Relaxed structures: Fm-3m NaBr(110) on F-43m BeSe(110)

3 cells of NaBr(110) on 4 of BeSe(110), with [1-1-2] along [1-10]; the film is strained by +1.1% and +1.1% in the plane and −0.7% along its normal. The learned potential PET-MAD placed the film on the substrate, for up to three pairs of terminations. DFT then relaxed up to 6 Å on each side of the interface, with the rest of the substrate held and the rest of the film rigid, and the same atoms of each slab alone.

The interface (40 Be, 27 Br, 27 Na and 40 Se atoms), relaxed in r2SCAN+rVV10:
134
Lattice="7.291 0 0 0 10.311 0 0 0 50.4" pbc="T T F"
Se 0.002 1.208 7.284
Se 3.648 1.208 7.284
Se 0.002 6.363 7.284
Se 3.648 6.363 7.284
Be 1.825 2.209 7.831
Be 5.47 2.209 7.831
Be 1.825 7.365 7.831
Be 5.47 7.365 7.831
Be 0.003 0.011 9.162
Be 3.648 0.011 9.162
Se 1.824 3.871 9.224
Se 5.47 3.871 9.224
Be 0.003 5.167 9.162
Be 3.648 5.167 9.162
Se 1.824 9.027 9.224
Se 5.47 9.027 9.224
Se 0.001 1.28 11.031
Se 3.646 1.28 11.031
Se 0.001 6.436 11.031
Se 3.646 6.436 11.031
Be 1.824 2.573 11.053
Be 5.47 2.573 11.053
Be 1.824 7.729 11.053
Be 5.47 7.729 11.053
Be 0 0 12.852
Be 3.646 0 12.852
Se 1.823 3.867 12.852
Se 5.468 3.867 12.852
Be 0 5.155 12.852
Be 3.646 5.155 12.852
Se 1.823 9.022 12.852
Se 5.468 9.022 12.852
Se 0 1.289 14.675
Se 3.646 1.289 14.675
Be 1.823 2.578 14.675
Be 5.468 2.578 14.675
Se 0 6.444 14.675
Se 3.646 6.444 14.675
Be 1.823 7.733 14.675
Be 5.468 7.733 14.675
Be 0 0 16.498
Be 3.646 0 16.498
Se 1.823 3.867 16.498
Se 5.468 3.867 16.498
Be 0 5.155 16.498
Be 3.646 5.155 16.498
Se 1.823 9.022 16.498
Se 5.468 9.022 16.498
Se 0 1.289 18.32
Se 3.646 1.289 18.32
Be 1.823 2.578 18.32
Be 5.468 2.578 18.32
Se 0 6.444 18.32
Se 3.646 6.444 18.32
Be 1.823 7.733 18.32
Be 5.468 7.733 18.32
Se 1.819 3.873 20.143
Se 5.466 3.862 20.143
Be 7.285 5.158 20.121
Se 5.462 9.014 20.138
Be 0.01 10.289 20.111
Be 3.638 10.306 20.109
Be 3.645 5.165 20.169
Se 1.831 8.993 20.152
Se 0.019 1.289 21.924
Se 3.627 1.327 21.918
Be 1.818 2.629 22.012
Be 5.485 2.562 21.974
Se 3.656 6.399 22.041
Se 7.27 6.47 21.952
Be 1.851 7.7 22.016
Be 5.414 7.736 21.99
Be 0.003 4.793 23.301
Be 3.602 9.993 23.274
Be 7.269 9.987 23.343
Se 5.527 3.699 23.846
Se 5.417 9.007 23.837
Se 1.82 3.84 23.868
Be 3.725 5.021 23.875
Se 1.805 8.964 23.868
Br 4.013 5.932 25.874
Na 7.277 3.181 26.31
Na 1.746 7.321 26.534
Br 2.221 1.505 26.651
Na 4.509 10.24 26.719
Br 6.825 8.781 26.984
Br 0.763 5.183 28.39
Br 5.715 1.918 28.507
Na 3.211 3.481 28.465
Na 5.639 6.931 28.651
Br 3.227 8.606 28.716
Na 0.866 0.122 28.754
Na 6.889 3.535 30.638
Br 4.418 5.197 30.602
Na 4.472 0.102 30.668
Br 2.043 1.849 30.715
Na 1.974 6.919 30.673
Br 6.871 8.661 30.779
Na 0.799 0.083 32.753
Br 5.659 1.802 32.753
Na 3.229 3.52 32.753
Br 0.799 5.239 32.753
Na 5.659 6.957 32.753
Br 3.229 8.676 32.753
Na 4.444 0.083 34.822
Br 2.014 1.802 34.822
Na 6.874 3.52 34.822
Br 4.444 5.239 34.822
Na 2.014 6.957 34.822
Br 6.874 8.676 34.822
Na 0.799 0.083 36.891
Br 5.659 1.802 36.891
Na 3.229 3.52 36.891
Br 0.799 5.239 36.891
Na 5.659 6.957 36.891
Br 3.229 8.676 36.891
Na 4.445 0.083 38.93
Na 6.876 3.52 38.93
Na 2.015 6.957 38.93
Br 2.017 1.8 38.975
Br 4.448 5.237 38.975
Br 6.878 8.674 38.975
Br 5.669 1.799 40.999
Br 0.808 5.236 40.999
Br 3.238 8.673 40.999
Na 0.812 0.084 41.127
Na 3.242 3.521 41.127
Na 5.672 6.958 41.127
Na 4.455 0.079 42.908
Na 6.885 3.516 42.908
Na 2.025 6.953 42.908
Br 2.027 1.798 43.13
Br 4.458 5.235 43.13
Br 6.888 8.672 43.13

The strained slab of Fm-3m NaBr(110) alone (27 Br and 27 Na atoms), relaxed in r2SCAN+rVV10:
54
Lattice="7.291 0 0 0 10.311 0 0 0 30.24" pbc="T T F"
Br 2.015 1.799 6.813
Br 4.446 5.236 6.813
Br 6.876 8.673 6.813
Na 4.445 0.083 7.032
Na 6.875 3.52 7.032
Na 2.014 6.957 7.032
Na 0.798 0.084 8.815
Na 3.228 3.521 8.815
Na 5.659 6.958 8.815
Br 5.658 1.802 8.942
Br 0.798 5.239 8.942
Br 3.228 8.676 8.942
Na 4.44 0.085 11.009
Br 2.009 1.803 10.968
Na 6.87 3.522 11.009
Br 4.439 5.24 10.968
Na 2.01 6.959 11.009
Br 6.87 8.677 10.968
Na 0.791 0.085 13.05
Br 5.652 1.804 13.05
Na 3.221 3.522 13.05
Br 0.791 5.241 13.05
Na 5.652 6.959 13.05
Br 3.221 8.678 13.05
Na 4.437 0.085 15.119
Br 2.006 1.804 15.119
Na 6.867 3.522 15.119
Br 4.437 5.241 15.119
Na 2.006 6.959 15.119
Br 6.867 8.678 15.119
Na 0.791 0.085 17.188
Br 5.652 1.804 17.188
Na 3.221 3.522 17.188
Br 0.791 5.241 17.188
Na 5.652 6.959 17.188
Br 3.221 8.678 17.188
Na 4.438 0.085 19.227
Na 6.868 3.522 19.227
Na 2.007 6.96 19.227
Br 2.01 1.802 19.273
Br 4.44 5.239 19.273
Br 6.87 8.676 19.273
Br 5.661 1.801 21.296
Br 0.8 5.238 21.296
Br 3.231 8.675 21.296
Na 0.804 0.086 21.424
Na 3.234 3.523 21.424
Na 5.665 6.96 21.424
Na 4.447 0.081 23.205
Na 6.878 3.518 23.205
Na 2.017 6.955 23.205
Br 2.02 1.8 23.427
Br 4.45 5.237 23.427
Br 6.881 8.674 23.427
